Relaxed structures from a DFT study of Cl substituting for Al at the Σ9 (221)[1-10] symmetric tilt grain boundary in CsCl-type RuAl

They can include metastable forms and reference structures, such as a clean host or a free molecule. Learned potentials proposed many of the starting structures, and made any amorphous part.

A bicrystal and its third vector (Al71ClRu72), relaxed in r2SCAN:
144
Lattice="6.328 6.328 0.0022 -6.328 6.328 0.0022 0 0.0085 24.4863" pbc="T T T"
Al 0 2.816 0.026
Ru 2.108 4.211 0
Al 4.218 5.721 0
Ru 0 10.539 0.001
Ru -4.215 7.874 1.269
Ru 0 7.877 1.265
Ru 4.215 7.874 1.267
Al -2.109 6.267 1.666
Al 2.109 6.267 1.668
Al 0 12.599 1.665
Ru -4.218 4.907 2.187
Ru 0 4.906 2.184
Ru 4.218 4.907 2.189
Al -2.106 3.622 2.648
Al 2.107 3.622 2.65
Al 0 9.952 2.652
Ru 0 2.113 2.941
Ru -2.108 8.445 2.936
Ru 2.108 8.445 2.933
Al -4.217 7.01 3.691
Al 0 7.012 3.679
Al 4.217 7.009 3.689
Ru -2.106 5.637 4.161
Ru 2.107 5.637 4.163
Ru 0 11.968 4.158
Al 0 4.188 4.638
Al -2.108 10.527 4.644
Al 2.108 10.527 4.642
Ru -2.112 2.819 5.089
Ru 2.113 2.819 5.091
Ru 0 9.142 5.094
Al 0 1.442 5.558
Al -2.109 7.773 5.561
Al 2.109 7.773 5.559
Ru -4.212 6.33 6.121
Ru 0 6.326 6.103
Ru 4.212 6.33 6.119
Al 0 11.222 6.632
Al -2.108 4.883 6.657
Al 2.108 4.883 6.659
Ru 0 3.51 7.113
Ru -2.103 9.85 7.117
Ru 2.103 9.85 7.114
Al -2.108 2.134 7.572
Al 2.108 2.134 7.574
Al 0 8.451 7.577
Ru 0 0.676 8.054
Ru -2.101 7.019 8.066
Ru 2.101 7.019 8.064
Al 0 5.645 8.534
Al -4.212 5.648 8.559
Al 4.212 5.648 8.562
Ru -2.083 4.223 9.262
Ru 2.084 4.223 9.265
Ru 0 10.541 9.281
Al 0 2.697 9.544
Al -2.159 9.055 9.509
Al 2.159 9.055 9.506
Ru -4.211 7.764 10.057
Ru 0 7.767 10.089
Ru 4.211 7.765 10.055
Al 0 0.104 10.523
Al -2.109 6.388 10.56
Al 2.109 6.387 10.558
Ru 0 4.745 10.955
Ru -4.138 4.793 10.988
Ru 4.139 4.794 10.991
Cl 0 9.746 11.561
Ru 0 2.113 12.239
Al 4.196 6.943 12.249
Al -2.123 3.499 12.261
Al 2.123 3.499 12.26
Al 0 6.815 12.274
Al -4.196 6.943 12.251
Ru -2.014 8.508 12.264
Ru 2.014 8.508 12.262
Ru 0 4.739 13.54
Ru -4.168 4.806 13.556
Ru 4.167 4.806 13.558
Al -2.111 6.406 13.948
Al 2.111 6.406 13.946
Al 0 0.067 13.955
Ru -4.203 7.791 14.432
Ru 4.203 7.791 14.43
Ru 0 7.722 14.453
Al 0 2.704 14.93
Al -2.07 9.051 14.929
Al 2.069 9.051 14.926
Ru -2.121 4.23 15.207
Ru 2.12 4.231 15.21
Ru 0 10.572 15.255
Al 0 5.652 15.947
Al -4.227 5.682 15.951
Al 4.226 5.682 15.953
Ru 0 0.72 16.434
Ru -2.111 7.035 16.44
Ru 2.111 7.035 16.437
Al -2.112 2.154 16.907
Al 2.111 2.154 16.91
Al 0 8.474 16.915
Ru 0 3.529 17.361
Ru -2.111 9.858 17.367
Ru 2.11 9.858 17.365
Al -2.11 4.896 17.826
Al 2.109 4.896 17.828
Al 0 11.231 17.832
Ru -4.218 6.348 18.382
Ru 0 6.342 18.376
Ru 4.217 6.348 18.38
Al 0 1.465 18.932
Al -2.108 7.793 18.935
Al 2.107 7.793 18.933
Ru -2.11 2.832 19.394
Ru 2.11 2.832 19.397
Ru 0 9.163 19.394
Al 0 4.208 19.84
Al -2.11 10.539 19.844
Al 2.109 10.539 19.842
Ru -2.109 5.653 20.32
Ru 2.108 5.653 20.322
Ru 0 11.983 20.324
Al -4.218 7.026 20.809
Al 0 7.028 20.803
Al 4.218 7.026 20.806
Ru 2.109 8.46 21.55
Ru 0 2.133 21.551
Ru -2.109 8.46 21.552
Al -2.11 3.64 21.835
Al 2.11 3.64 21.837
Al 0 9.967 21.836
Ru -4.219 4.922 22.296
Ru 0 4.924 22.294
Ru 4.218 4.922 22.298
Al -2.111 6.285 22.815
Al 2.111 6.285 22.818
Al 0 12.61 22.82
Ru -4.223 7.893 23.225
Ru 0 7.892 23.222
Ru 4.223 7.893 23.223
Ru -2.108 4.22 24.484
Al -4.218 5.729 24.484
Al 0 5.73 24.482
Al -2.11 9.154 24.476
Al 2.11 9.154 24.474

A bicrystal and its third vector (Al23ClRu24), relaxed in r2SCAN:
48
Lattice="4.2186 0 0.0064 2.1093 6.328 0.0011 0.0371 -0.008 24.6083" pbc="T T T"
Al 4.221 2.823 0.029
Ru 2.111 1.546 1.262
Al 2.112 6.273 1.659
Ru 4.223 4.91 2.175
Al 2.113 3.625 2.645
Ru 4.224 2.118 2.934
Al 2.114 0.684 3.689
Ru 2.114 5.643 4.147
Al 4.222 4.204 4.626
Ru 2.111 2.821 5.089
Al 4.221 1.44 5.564
Ru 2.11 0.007 6.121
Al 2.112 4.901 6.627
Ru 4.221 3.53 7.091
Al 2.114 2.124 7.576
Ru 4.222 0.677 8.085
Al 4.231 5.646 8.573
Ru 2.142 4.232 9.26
Al 4.215 2.735 9.434
Ru 2.125 1.466 10.151
Al 4.223 0.096 10.567
Ru 4.263 4.792 11.01
Cl 1.89 3.452 11.576
Al 2.144 0.506 12.358
Ru 4.314 2.09 12.367
Ru 4.248 4.747 13.703
Al 0.06 0.031 14.057
Ru 2.196 1.401 14.54
Al 4.308 2.671 15.041
Ru 2.2 4.215 15.354
Al 4.303 5.652 16.065
Ru 4.296 0.676 16.554
Al 2.189 2.122 17.022
Ru 4.297 3.5 17.478
Al 2.187 4.865 17.949
Ru 4.295 6.318 18.493
Al 4.295 1.437 19.051
Ru 2.185 2.801 19.509
Al 4.296 4.18 19.955
Ru 2.187 5.624 20.437
Al 2.187 0.669 20.921
Ru 4.297 2.103 21.67
Al 2.187 3.612 21.947
Ru 4.296 4.893 22.41
Al 2.187 6.254 22.93
Ru 2.188 1.54 23.338
Ru 2.148 4.205 24.598
Al 4.258 5.718 24.597
